Relaxed structures from a DFT study of interstitial H in amorphous In-Ga-Zn oxide (In:Ga:Zn = 1:4:1)

They can include metastable forms and reference structures, such as a clean host or a free molecule. Learned potentials proposed many of the starting structures, and made any amorphous part.

A periodic cell (Ga48HIn12O102Zn12, charge -1), relaxed in r2SCAN:
175
Lattice="12.8 0 0 0 12.8 0 0 0 12.8" pbc="T T T"
O 8.511 0.042 0.014
O 7.431 4.606 0.194
O 5.416 0.138 0.254
Zn 11.948 5.644 0.276
O 2.708 5.974 0.324
O 11.011 10.762 0.317
O 0.004 3.865 0.387
O 4.877 3.93 0.372
O 11.735 1.252 0.602
Ga 5.349 2.028 0.555
O 8.349 9.955 0.596
Ga 1.645 10.724 0.616
O 9.56 3.008 0.655
In 6.94 11.507 0.651
Zn 1.685 7.631 0.815
Ga 2.672 0.842 1.173
O 10.311 5.619 1.216
Zn 8.742 1.383 1.312
Zn 1.459 4.676 1.33
Ga 4.283 8.868 1.376
O 7.931 6.901 1.52
O 10.871 8.431 1.545
O 2.887 11.884 1.594
O 6.821 2.213 1.718
In 4.25 5.419 1.732
O 0.379 6.469 1.734
O 2.508 9.193 1.711
Ga 9.807 10.017 1.746
O 5.669 10.053 1.795
O 4.097 1.703 2.016
Ga 7.091 4.109 1.968
O 5.023 7.304 1.971
O 1.465 1.891 2.094
Ga 10.092 4.038 2.089
Ga 12.448 1.833 2.202
Ga 9.623 7.17 2.158
O 0.53 11.146 2.302
Zn 6.806 8.075 2.497
O 7.158 12.158 2.636
O 2.665 4.431 2.86
O 11.537 3.274 2.984
O 10.118 11.38 2.971
O 8.55 4.163 3.101
O 5.693 4.622 3.068
O 8.807 8.865 3.058
In 5.703 0.99 3.246
O 9.362 1.242 3.152
Ga 2.106 11.528 3.243
Ga 12.409 6.983 3.331
Ga 11.894 11.516 3.392
O 12.119 0.639 3.624
Ga 6.105 10.676 3.588
O 10.582 6.578 3.705
In 2.662 2.43 3.883
O 0.169 8.65 3.86
Ga 8.505 12.502 3.964
O 4.985 12.037 4.144
O 6.16 8.881 4.162
O 3.16 7.355 4.348
O 2.885 10.29 4.332
O 2.22 0.216 4.431
Ga 1.959 8.721 4.433
Ga 10.664 1.312 4.496
Zn 8.319 2.867 4.516
Zn 12.393 4.141 4.502
Zn 2.319 5.602 4.462
O 0.42 5.851 4.55
O 4.663 2.396 4.641
O 7.271 1.176 4.663
Ga 8.811 9.412 4.818
O 7.687 10.956 4.834
Ga 5.232 4.281 4.864
O 12.77 11.183 4.977
O 1.007 2.923 5.085
O 10.54 9.849 5.301
In 4.964 7.788 5.397
O 10.121 2.734 5.472
Ga 9.992 6.689 5.463
O 9.748 12.795 5.516
O 5.947 5.959 5.588
Ga 12.265 9.261 5.619
O 3.525 4.629 5.7
O 8.509 7.756 5.723
Ga 0.886 12.621 5.712
O 6.809 3.577 5.771
In 3.805 11.624 5.805
O 9.181 5.159 6.14
O 11.504 7.423 6.219
O 1.215 8.808 6.18
In 6.056 1.626 6.346
O 5.315 10.284 6.443
Ga 7.356 5.214 6.514
O 11.974 4.425 6.558
O 12.773 0.946 6.793
Ga 0.326 2.781 6.85
Ga 7 11.055 6.848
Zn 10.314 11.081 6.808
O 2.034 11.71 6.896
O 4.412 0.476 6.962
Ga 10.129 3.706 7.073
Ga 12.559 6.165 7.062
O 3.865 8.206 7.139
O 8.542 10.021 7.091
O 7.326 0.031 7.157
Ga 9.05 0.686 7.181
O 1.618 6.269 7.28
Ga 2.893 4.868 7.424
O 12.219 10.411 7.401
Ga 8.09 8.292 7.512
Ga 2.123 8.046 7.585
O 8.749 2.401 7.828
O 6.349 7.814 7.804
O 1.722 3.447 7.915
Ga 5.155 9.245 8.11
H 11.818 9.891 8.167
Ga 1.088 10.88 8.19
O 10.228 12.498 8.161
O 11.671 2.59 8.325
O 5.843 2.228 8.425
O 7.281 5.23 8.354
O 6.445 10.542 8.647
Ga 4.462 0.967 8.709
O 10.116 4.738 8.658
O 9.103 7.44 8.736
O 3.935 5.333 8.811
O 12.202 6.836 8.782
Zn 5.644 6.176 8.869
O 1.776 9.341 8.887
In 11.891 0.589 9.031
Ga 7.479 2.245 9.285
Ga 8.748 5.747 9.377
In 10.83 8.514 9.363
O 0.647 12.096 9.457
O 2.975 1.64 9.568
Ga 11.415 3.916 9.599
Ga 1.516 3.117 9.752
O 4.506 8.846 9.794
O 7.809 0.54 9.975
O 0.268 4.557 10.044
Ga 6.746 11.713 9.983
O 5.006 12.582 10.006
Ga 0.412 6.407 10.233
O 2.114 7.07 10.361
O 8.454 10.969 10.609
O 0.398 1.866 10.662
O 7.746 3.437 10.653
In 2.607 9.105 10.838
O 5.578 5.715 10.919
O 10.924 0.139 10.989
Zn 1.617 12.791 10.964
Ga 3.699 2.342 11.133
O 2.659 3.817 11.063
In 3.5 5.732 11.088
Ga 9.127 12.636 11.102
O 10.718 3.28 11.156
O 9.049 5.696 11.181
Ga 5.58 8.959 11.281
O 5.487 2.346 11.406
O 7.214 8.2 11.4
O 10.055 8.462 11.372
Ga 8.581 9.455 11.636
O 5.936 10.797 11.594
O 2.907 11.074 11.623
Ga 6.171 4.127 11.657
O 12.349 6.903 11.748
Ga 4.433 12.087 11.73
Ga 9.075 3.959 11.927
Ga 12.15 2.546 12.093
O 3.01 0.965 12.166
O 4.154 8.504 12.336
Zn 7.841 6.626 12.429
O 1.019 9.204 12.395
In 11.75 8.827 12.482
O 0.723 12.151 12.565
Ga 11.726 12.332 12.588

A periodic cell (Ga48HIn12O102Zn12, charge -1), relaxed in HSE06:
175
Lattice="12.8 0 0 0 12.8 0 0 0 12.8" pbc="T T T"
O 8.481 0.049 0.007
O 5.391 0.122 0.238
O 7.432 4.601 0.195
Zn 11.943 5.644 0.287
O 2.73 5.968 0.316
O 11.024 10.765 0.325
O 0.013 3.866 0.381
O 4.905 3.924 0.414
O 11.763 1.252 0.584
Ga 5.33 2.009 0.561
O 9.554 3.002 0.64
O 8.347 9.988 0.602
Ga 1.546 10.682 0.728
In 6.921 11.515 0.66
Zn 1.689 7.615 0.79
Ga 2.664 0.812 1.163
O 10.311 5.617 1.233
Zn 8.711 1.391 1.306
Zn 1.468 4.689 1.32
Ga 4.268 8.882 1.387
O 7.939 6.921 1.516
O 10.86 8.437 1.537
O 2.848 11.854 1.594
O 6.796 2.199 1.723
In 4.256 5.422 1.732
O 0.38 6.473 1.727
O 2.489 9.162 1.746
Ga 9.805 10.021 1.749
O 5.659 10.056 1.807
O 5.011 7.308 1.944
O 4.088 1.663 2.016
Ga 7.063 4.091 1.958
O 1.465 1.86 2.102
Ga 10.076 4.028 2.076
Ga 12.448 1.831 2.193
Ga 9.623 7.176 2.162
O 0.52 11.132 2.358
Zn 6.794 8.073 2.496
O 7.134 12.162 2.641
O 2.676 4.425 2.849
O 11.525 3.264 2.969
O 10.115 11.371 2.983
O 9.337 1.231 3.145
O 8.531 4.139 3.077
O 5.692 4.638 3.075
O 8.809 8.868 3.063
In 5.685 0.984 3.26
Ga 12.414 6.977 3.326
Ga 2.111 11.55 3.273
Ga 11.876 11.524 3.433
O 12.093 0.643 3.61
Ga 6.096 10.672 3.596
O 10.586 6.594 3.706
In 2.657 2.429 3.87
O 0.173 8.638 3.866
Ga 8.483 12.504 3.967
O 6.129 8.877 4.165
O 4.977 12.032 4.153
O 2.879 10.305 4.347
O 2.214 0.228 4.444
O 3.161 7.359 4.351
Ga 1.967 8.729 4.414
Ga 10.639 1.317 4.473
Zn 8.311 2.871 4.516
Zn 12.393 4.127 4.496
Zn 2.323 5.6 4.452
O 0.424 5.829 4.512
O 4.648 2.406 4.629
O 7.252 1.18 4.661
Ga 8.83 9.42 4.816
O 7.684 10.949 4.826
Ga 5.228 4.282 4.864
O 12.767 11.203 5.003
O 1.018 2.925 5.082
O 10.559 9.847 5.301
In 4.96 7.764 5.392
O 9.738 0.006 5.504
O 10.124 2.74 5.46
Ga 9.999 6.69 5.462
O 5.955 5.956 5.591
Ga 12.276 9.244 5.622
O 3.532 4.65 5.708
O 8.531 7.767 5.724
Ga 0.903 12.621 5.739
O 6.8 3.576 5.771
In 3.818 11.624 5.823
O 9.184 5.163 6.139
O 11.52 7.407 6.213
O 1.23 8.813 6.164
In 6.064 1.625 6.345
Ga 7.36 5.206 6.514
O 5.32 10.308 6.47
O 11.985 4.426 6.563
O 0.015 0.958 6.818
Ga 0.342 2.788 6.848
Zn 10.336 11.076 6.814
Ga 7.01 11.056 6.854
O 2.052 11.704 6.909
O 4.424 0.49 6.955
O 7.339 0.031 7.147
Ga 10.139 3.704 7.068
Ga 12.553 6.162 7.095
O 3.884 8.212 7.127
O 8.55 10.024 7.076
Ga 9.061 0.683 7.178
O 1.612 6.285 7.286
Ga 2.886 4.884 7.424
O 12.237 10.387 7.405
Ga 8.099 8.298 7.506
Ga 2.14 8.058 7.56
O 8.763 2.397 7.82
O 6.365 7.814 7.804
O 1.721 3.465 7.918
Ga 5.175 9.237 8.114
O 10.26 12.513 8.138
H 11.838 9.885 8.169
Ga 1.095 10.875 8.195
O 11.67 2.592 8.321
O 5.868 2.231 8.411
O 7.292 5.239 8.351
Ga 4.481 0.984 8.701
O 10.122 4.731 8.653
O 9.109 7.449 8.733
O 6.474 10.527 8.651
O 3.921 5.363 8.806
O 12.191 6.834 8.799
Zn 5.651 6.165 8.879
O 1.79 9.334 8.878
In 11.9 0.603 9.038
Ga 7.497 2.238 9.278
Ga 8.766 5.756 9.361
In 10.819 8.534 9.382
O 0.63 12.093 9.447
O 2.998 1.656 9.549
Ga 11.421 3.913 9.596
Ga 1.512 3.12 9.749
O 4.517 8.835 9.793
O 7.844 0.535 9.955
O 0.268 4.568 10.041
Ga 6.778 11.714 9.968
O 5.062 12.609 9.982
Ga 0.404 6.418 10.246
O 2.101 7.084 10.411
O 0.387 1.878 10.644
O 8.468 10.968 10.616
O 7.729 3.406 10.667
In 2.611 9.126 10.833
O 5.551 5.688 10.926
O 10.923 0.133 10.992
Zn 1.639 12.69 10.971
Ga 3.676 2.329 11.132
O 2.658 3.816 11.054
In 3.485 5.723 11.067
Ga 9.13 12.633 11.115
O 10.724 3.294 11.155
O 9.028 5.679 11.165
Ga 5.575 8.976 11.283
O 5.455 2.352 11.431
O 7.2 8.211 11.43
O 10.041 8.473 11.386
O 2.929 11.12 11.46
O 5.955 10.807 11.58
Ga 6.163 4.116 11.675
Ga 8.567 9.463 11.654
Ga 4.458 12.083 11.677
O 12.34 6.913 11.759
Ga 9.065 3.946 11.912
Ga 12.16 2.555 12.083
O 2.982 0.972 12.166
O 4.137 8.585 12.343
Zn 7.848 6.621 12.43
O 1.013 9.214 12.414
In 11.737 8.827 12.482
O 0.724 12.105 12.587
Ga 11.733 12.331 12.579

A periodic cell (Ga48HIn12O102Zn12, charge -1), relaxed in r2SCAN:
175
Lattice="12.8 0 0 0 12.8 0 0 0 12.8" pbc="T T T"
Zn 11.873 5.282 0.08
O 5.461 0.068 0.208
O 7.537 4.6 0.168
O 2.7 5.86 0.337
O 8.602 9.963 0.417
O 11.68 1.016 0.544
Ga 5.36 1.941 0.543
O 9.648 2.885 0.484
O 12.73 3.475 0.557
O 5.124 3.962 0.564
In 7.04 11.432 0.614
Zn 1.694 7.497 0.839
O 11.422 10.483 0.77
Ga 1.48 10.538 0.942
Ga 2.661 0.68 1.133
O 10.271 5.455 1.134
Zn 8.699 1.363 1.247
Zn 1.377 4.569 1.295
Ga 4.297 8.855 1.388
O 7.843 6.883 1.479
O 10.786 8.18 1.468
O 2.93 11.733 1.641
O 6.819 2.143 1.702
O 0.33 6.347 1.708
In 4.191 5.398 1.812
O 2.502 9.041 1.829
Ga 9.882 9.888 1.794
O 5.748 9.982 1.785
Ga 6.93 4.063 1.889
O 4.093 1.604 1.953
Ga 12.479 1.919 1.972
Ga 10.004 3.881 2.018
O 4.986 7.277 1.997
O 1.498 1.702 2.134
Ga 9.556 6.958 2.081
Zn 6.778 8.065 2.523
O 0.624 11.09 2.59
O 7.146 12.104 2.62
O 2.583 4.375 2.864
O 11.433 3.179 3.009
O 8.458 4.098 2.992
O 8.763 8.847 3.014
O 10.095 11.342 2.998
O 9.3 1.256 3.081
O 5.661 4.642 3.133
In 5.678 0.931 3.238
Ga 12.343 6.957 3.259
Ga 2.265 11.57 3.363
O 12.108 0.671 3.499
Ga 11.871 11.583 3.482
Ga 6.086 10.669 3.599
O 10.525 6.505 3.676
In 2.621 2.37 3.883
O 0.088 8.615 3.856
Ga 8.543 12.477 3.914
O 4.884 11.983 4.128
O 6.11 8.872 4.188
Ga 10.672 1.428 4.325
O 3.09 7.306 4.381
Ga 1.891 8.685 4.41
Zn 8.273 2.868 4.483
Zn 12.327 4.141 4.451
Zn 2.261 5.541 4.477
O 2.856 10.237 4.461
O 2.229 0.181 4.607
O 7.242 1.153 4.638
O 4.629 2.361 4.616
O 0.348 5.896 4.608
Ga 8.773 9.412 4.766
O 7.668 10.956 4.842
Ga 5.198 4.254 4.892
O 0.973 2.965 5.051
O 12.541 11.263 5.208
O 10.493 9.806 5.254
O 9.779 0.05 5.416
Ga 9.919 6.666 5.424
In 4.901 7.767 5.404
O 10.089 2.741 5.454
O 3.501 4.597 5.708
O 5.883 5.946 5.659
O 8.456 7.762 5.677
Ga 12.179 9.213 5.657
O 6.784 3.568 5.774
In 3.76 11.583 5.923
Ga 0.872 12.578 5.868
O 9.14 5.151 6.13
O 1.115 8.732 6.175
In 6.055 1.598 6.327
O 11.384 7.42 6.271
O 11.977 4.475 6.492
Ga 7.324 5.202 6.532
O 5.353 10.34 6.483
Zn 10.436 11.145 6.705
Ga 0.347 2.849 6.83
Ga 12.662 6.2 6.823
O 0.087 1.01 6.931
Ga 7.06 11.085 6.866
O 4.395 0.473 6.974
O 1.912 11.542 7.035
Ga 9.11 0.745 7.084
Ga 10.153 3.726 7.075
O 3.827 8.317 7.136
O 8.603 10.048 7.108
O 7.381 0.064 7.156
O 1.678 6.272 7.243
Ga 2.925 4.86 7.445
Ga 8.056 8.339 7.449
Ga 2.093 8.076 7.596
O 11.935 10 7.67
O 8.766 2.451 7.785
O 6.342 7.844 7.787
O 1.768 3.44 7.893
O 10.31 12.553 8.045
Ga 5.176 9.29 8.117
O 11.619 2.74 8.253
Ga 0.806 10.743 8.279
O 5.86 2.286 8.38
O 7.319 5.352 8.37
O 10.163 4.869 8.632
O 9.208 7.585 8.643
Ga 4.493 1.021 8.706
O 12.403 7.046 8.677
O 6.51 10.542 8.672
O 3.959 5.35 8.841
Zn 5.653 6.239 8.907
In 11.019 8.556 8.877
In 11.87 0.746 9.026
O 1.668 9.265 8.967
Ga 7.516 2.31 9.238
Ga 8.808 5.885 9.34
O 2.985 1.665 9.534
O 0.41 12.005 9.537
Ga 11.469 4.037 9.576
Ga 1.515 3.112 9.74
O 0.37 4.661 9.844
O 4.582 8.759 9.791
Ga 6.852 11.797 9.935
O 7.785 0.645 9.976
O 5.104 12.647 9.963
Ga 0.458 6.462 10.198
O 2.153 7.072 10.468
O 8.606 11.149 10.497
O 0.315 1.922 10.565
O 7.776 3.492 10.63
O 10.554 1.279 10.694
O 10.507 9.008 10.871
In 2.684 9.095 10.864
O 5.603 5.742 10.99
Zn 1.594 12.503 10.985
Ga 9.216 0.073 11.066
Ga 3.633 2.268 11.146
O 2.634 3.78 11.114
In 3.516 5.673 11.087
O 8.987 5.87 11.145
Ga 5.699 9.005 11.236
O 10.942 3.907 11.327
O 7.397 8.317 11.271
O 3.005 11.105 11.273
Ga 8.81 9.581 11.412
H 11.036 11.844 11.355
O 5.417 2.401 11.455
O 6.049 10.821 11.533
Ga 4.506 12.069 11.636
Ga 6.225 4.127 11.678
O 12.291 6.748 11.72
Ga 11.734 2.268 11.924
Ga 9.1 4.1 11.908
O 2.987 0.856 12.131
O 4.269 8.598 12.344
Zn 7.714 6.697 12.381
In 11.793 8.641 12.499
O 1.078 9.101 12.475
O 0.834 12.002 12.728
Ga 11.792 12.045 12.708
O 8.555 0.002 12.777

A periodic cell (Ga48HIn12O102Zn12, charge -1), relaxed in HSE06:
175
Lattice="12.8 0 0 0 12.8 0 0 0 12.8" pbc="T T T"
Zn 11.865 5.3 0.117
O 5.439 0.06 0.181
O 7.533 4.615 0.162
O 2.742 5.861 0.328
O 11.703 1.028 0.502
Ga 5.35 1.925 0.542
O 9.625 2.893 0.472
O 12.743 3.49 0.534
O 8.594 10 0.475
O 5.154 3.966 0.592
In 7.021 11.451 0.626
Zn 1.723 7.5 0.799
O 11.413 10.494 0.82
Ga 1.471 10.523 0.985
Ga 2.656 0.676 1.124
O 10.245 5.468 1.133
Zn 8.667 1.376 1.235
Zn 1.4 4.582 1.278
Ga 4.309 8.859 1.401
O 7.85 6.928 1.493
O 10.771 8.196 1.502
O 0.32 6.364 1.609
O 6.797 2.138 1.698
O 2.907 11.739 1.657
In 4.212 5.409 1.81
O 2.51 9.035 1.833
O 5.751 9.991 1.805
O 4.095 1.584 1.94
Ga 12.482 1.956 1.923
Ga 6.9 4.052 1.879
Ga 9.866 9.895 1.863
Ga 9.973 3.89 2.001
O 4.989 7.286 2.016
O 1.501 1.714 2.115
Ga 9.549 6.968 2.102
Zn 6.793 8.091 2.569
O 7.116 12.143 2.608
O 0.631 11.054 2.656
O 2.614 4.37 2.833
O 11.408 3.181 2.957
O 8.431 4.091 2.976
O 10.099 11.361 3.037
O 9.262 1.266 3.067
O 5.658 4.653 3.143
O 8.772 8.868 3.104
Ga 12.35 6.901 3.192
In 5.661 0.943 3.254
O 12.082 0.708 3.408
Ga 2.277 11.591 3.382
Ga 11.88 11.632 3.483
Ga 6.091 10.682 3.61
O 10.53 6.478 3.658
In 2.607 2.387 3.86
O 0.089 8.538 3.869
Ga 8.528 12.488 3.904
O 4.881 11.99 4.139
O 6.076 8.888 4.223
Ga 10.662 1.456 4.26
Zn 2.245 5.544 4.442
O 0.353 5.785 4.413
O 3.068 7.317 4.39
Ga 1.888 8.706 4.39
Zn 8.277 2.879 4.487
Zn 12.297 4.094 4.454
O 2.851 10.254 4.47
O 2.245 0.209 4.604
O 7.225 1.172 4.641
O 4.598 2.38 4.603
O 7.657 10.987 4.801
Ga 5.181 4.252 4.893
Ga 8.8 9.427 4.889
O 0.952 2.911 5.045
O 10.581 9.773 5.258
O 12.466 11.488 5.259
O 9.776 0.1 5.392
O 10.161 2.79 5.398
Ga 9.926 6.574 5.396
In 4.88 7.735 5.385
O 3.485 4.642 5.708
O 5.881 5.938 5.663
O 8.485 7.669 5.67
Ga 12.143 8.959 5.663
O 6.762 3.562 5.779
In 3.77 11.593 5.931
Ga 0.929 12.658 5.902
O 9.139 5.084 6.127
O 1.118 8.795 6.162
In 6.072 1.589 6.334
O 11.405 7.287 6.27
O 12.019 4.475 6.54
Ga 7.325 5.186 6.521
O 5.327 10.363 6.532
Zn 10.812 11.326 6.485
Ga 0.37 2.872 6.833
Ga 7.055 11.055 6.842
O 8.522 9.928 6.912
O 4.406 0.491 6.966
O 0.197 1.048 7.037
O 1.928 11.55 7.032
O 7.386 0.026 7.149
Ga 9.114 0.674 7.1
Ga 10.158 3.672 7.079
Ga 12.566 6.143 7.14
O 3.843 8.291 7.124
O 1.613 6.309 7.293
Ga 2.902 4.915 7.434
Ga 8.036 8.257 7.422
Ga 2.103 8.103 7.556
O 11.962 9.971 7.701
O 8.775 2.402 7.761
O 6.332 7.804 7.814
O 1.773 3.486 7.89
O 10.395 12.526 7.979
Ga 5.196 9.269 8.122
O 11.573 2.726 8.245
Ga 0.825 10.732 8.271
O 5.883 2.273 8.375
O 7.353 5.358 8.356
O 10.186 4.878 8.61
Ga 4.5 1.03 8.7
O 9.217 7.619 8.656
O 6.584 10.489 8.667
O 3.93 5.386 8.833
O 12.31 7.102 8.785
Zn 5.664 6.191 8.908
In 11.895 0.742 9.023
In 10.966 8.675 8.957
O 1.707 9.264 8.953
Ga 7.531 2.287 9.229
Ga 8.844 5.902 9.321
O 3.004 1.699 9.513
O 0.422 11.99 9.539
Ga 11.457 4.007 9.575
Ga 1.509 3.151 9.718
O 0.342 4.707 9.782
O 4.588 8.789 9.801
O 7.81 0.616 9.939
Ga 6.876 11.77 9.91
O 5.123 12.627 9.925
Ga 0.424 6.483 10.26
O 0.285 1.985 10.514
O 2.122 7.079 10.534
O 8.623 11.138 10.513
O 7.756 3.449 10.642
O 10.571 1.234 10.681
O 10.491 9.031 10.945
In 2.694 9.095 10.861
O 5.574 5.703 10.975
Zn 1.592 12.431 11.009
Ga 9.213 0.063 11.071
Ga 3.59 2.268 11.148
O 2.61 3.794 11.102
In 3.503 5.672 11.068
O 8.969 5.848 11.123
Ga 5.704 9.012 11.246
O 10.921 3.886 11.311
O 7.397 8.329 11.328
O 3.03 11.094 11.259
H 11.049 11.809 11.365
O 5.366 2.413 11.478
Ga 8.794 9.601 11.481
O 6.07 10.825 11.524
Ga 4.53 12.058 11.595
Ga 6.217 4.118 11.688
O 12.236 6.772 11.742
Ga 11.73 2.266 11.893
Ga 9.082 4.09 11.893
O 2.947 0.858 12.121
Zn 7.742 6.689 12.399
O 4.273 8.621 12.354
O 1.071 9.112 12.488
In 11.789 8.656 12.554
Ga 11.788 12.036 12.727
O 8.522 0.015 12.762
O 0.828 11.971 12.755

A periodic cell (Ga48HIn12O102Zn12, charge -1), relaxed in r2SCAN:
175
Lattice="12.8 0 0 0 12.8 0 0 0 12.8" pbc="T T T"
O 8.458 0.043 0.013
O 5.343 0.105 0.247
O 7.393 4.605 0.19
Zn 11.922 5.684 0.245
O 12.791 3.893 0.329
O 4.842 3.901 0.423
O 2.674 5.962 0.353
O 11.059 10.806 0.395
O 11.694 1.299 0.569
Ga 5.285 1.992 0.566
O 9.518 3.02 0.619
O 8.313 9.953 0.594
In 6.897 11.473 0.637
Ga 1.226 10.741 0.71
Zn 1.586 7.613 0.819
Ga 2.619 0.751 1.125
O 10.303 5.614 1.223
Zn 8.677 1.407 1.282
Zn 1.434 4.648 1.326
O 10.825 8.409 1.444
Ga 4.205 8.842 1.467
O 2.733 11.745 1.5
O 7.901 6.844 1.55
O 6.763 2.206 1.717
Ga 9.795 10.014 1.709
In 4.211 5.421 1.766
O 0.33 6.389 1.764
O 5.581 10.061 1.829
O 5.065 7.276 1.873
O 4.028 1.599 2.031
Ga 7.046 4.109 1.965
O 1.436 1.836 2.056
Ga 10.049 4.03 2.064
Ga 9.602 7.172 2.128
O 2.454 8.888 2.085
Ga 12.423 1.831 2.175
O 0.455 11.163 2.406
Zn 6.8 8.08 2.475
O 7.112 12.138 2.641
O 2.615 4.422 2.885
O 11.518 3.282 2.954
O 8.793 8.842 3.039
O 10.035 11.383 2.976
O 9.322 1.249 3.11
O 8.516 4.143 3.088
O 5.67 4.63 3.091
In 5.688 0.96 3.254
Ga 12.353 6.995 3.311
Ga 2.11 11.558 3.253
Ga 11.785 11.556 3.455
O 12.068 0.664 3.607
Ga 6.069 10.671 3.602
O 10.552 6.589 3.723
In 2.676 2.408 3.833
O 0.125 8.664 3.772
Ga 8.489 12.492 3.937
Ga 2.025 8.68 4.063
O 6.146 8.868 4.145
O 4.955 12.025 4.192
O 3.202 7.285 4.343
O 2.844 10.316 4.348
O 2.192 0.232 4.431
Zn 12.39 4.136 4.446
Ga 10.606 1.359 4.451
Zn 8.276 2.891 4.537
Zn 2.319 5.574 4.53
O 4.674 2.378 4.624
O 7.263 1.179 4.659
O 0.37 5.912 4.651
Ga 8.819 9.416 4.778
Ga 5.252 4.275 4.886
O 7.678 10.94 4.852
O 1.032 2.961 5.041
O 12.68 11.265 5.046
O 10.559 9.836 5.213
In 4.971 7.778 5.389
O 9.74 0.011 5.478
O 10.085 2.754 5.467
Ga 9.937 6.695 5.466
Ga 12.347 9.343 5.528
O 5.963 5.963 5.631
O 3.567 4.573 5.716
O 6.801 3.577 5.825
O 8.501 7.81 5.771
Ga 0.905 12.647 5.751
In 3.78 11.553 5.863
O 1.258 8.726 5.991
O 9.164 5.161 6.15
In 6.025 1.598 6.332
O 11.418 7.434 6.322
O 11.994 4.409 6.487
O 5.33 10.248 6.458
Ga 7.351 5.219 6.577
Ga 12.734 6.143 6.725
Zn 10.408 11.108 6.722
O 0.042 1 6.841
Ga 0.359 2.827 6.81
Ga 7.018 11.053 6.85
O 1.952 11.631 6.925
O 4.372 0.451 6.962
O 7.324 0.038 7.142
Ga 10.146 3.713 7.086
O 1.762 6.244 7.095
Ga 9.047 0.692 7.162
O 3.946 8.148 7.163
O 8.618 10.087 7.152
Ga 2.977 4.856 7.444
Ga 2.164 8.055 7.424
O 12.078 10.058 7.409
Ga 8.111 8.378 7.565
O 8.764 2.411 7.846
O 1.733 3.478 7.908
O 6.428 7.835 7.938
Ga 0.913 10.731 8.137
O 10.278 12.509 8.082
Ga 5.167 9.219 8.171
O 11.611 2.652 8.281
O 5.834 2.233 8.405
O 7.37 5.363 8.414
In 11.228 8.441 8.459
O 10.183 4.865 8.626
O 12.506 6.859 8.569
O 6.441 10.543 8.64
Ga 4.459 0.964 8.704
O 9.322 7.632 8.736
O 1.809 9.274 8.792
O 3.966 5.341 8.861
In 11.867 0.656 9.011
Zn 5.677 6.216 8.979
Ga 7.47 2.232 9.286
Ga 8.864 5.906 9.379
O 0.438 11.949 9.422
O 2.942 1.613 9.544
Ga 11.413 3.958 9.583
Ga 1.498 3.128 9.73
O 4.502 8.768 9.847
O 7.822 0.521 9.936
O 0.264 4.591 10.03
H 12.084 10.424 10.037
Ga 6.756 11.683 9.997
O 5.067 12.629 9.996
Ga 0.384 6.444 10.215
O 11.928 9.47 10.158
O 2.059 7.087 10.518
O 0.336 1.874 10.584
O 7.702 3.423 10.666
O 8.428 10.927 10.656
In 2.538 9.14 10.835
Zn 1.588 12.668 10.85
O 10.865 0.158 10.96
O 5.547 5.722 10.999
Ga 3.648 2.302 11.123
O 10.689 3.326 11.126
O 2.632 3.796 11.057
In 3.462 5.718 11.122
Ga 9.08 12.606 11.11
O 9.013 5.763 11.189
O 2.866 11.17 11.248
O 5.433 2.337 11.419
O 7.199 8.206 11.425
Ga 5.545 8.959 11.357
O 12.101 6.893 11.606
Ga 8.754 9.334 11.636
O 5.886 10.8 11.586
Ga 6.126 4.098 11.678
Ga 4.398 12.074 11.663
Ga 9.038 3.994 11.899
O 2.949 0.935 12.139
Ga 12.122 2.576 12.053
In 11.332 8.819 12.142
O 4.047 8.682 12.413
Zn 7.699 6.617 12.455
O 0.967 9.187 12.537
O 0.638 12.184 12.507
Ga 11.63 12.389 12.567
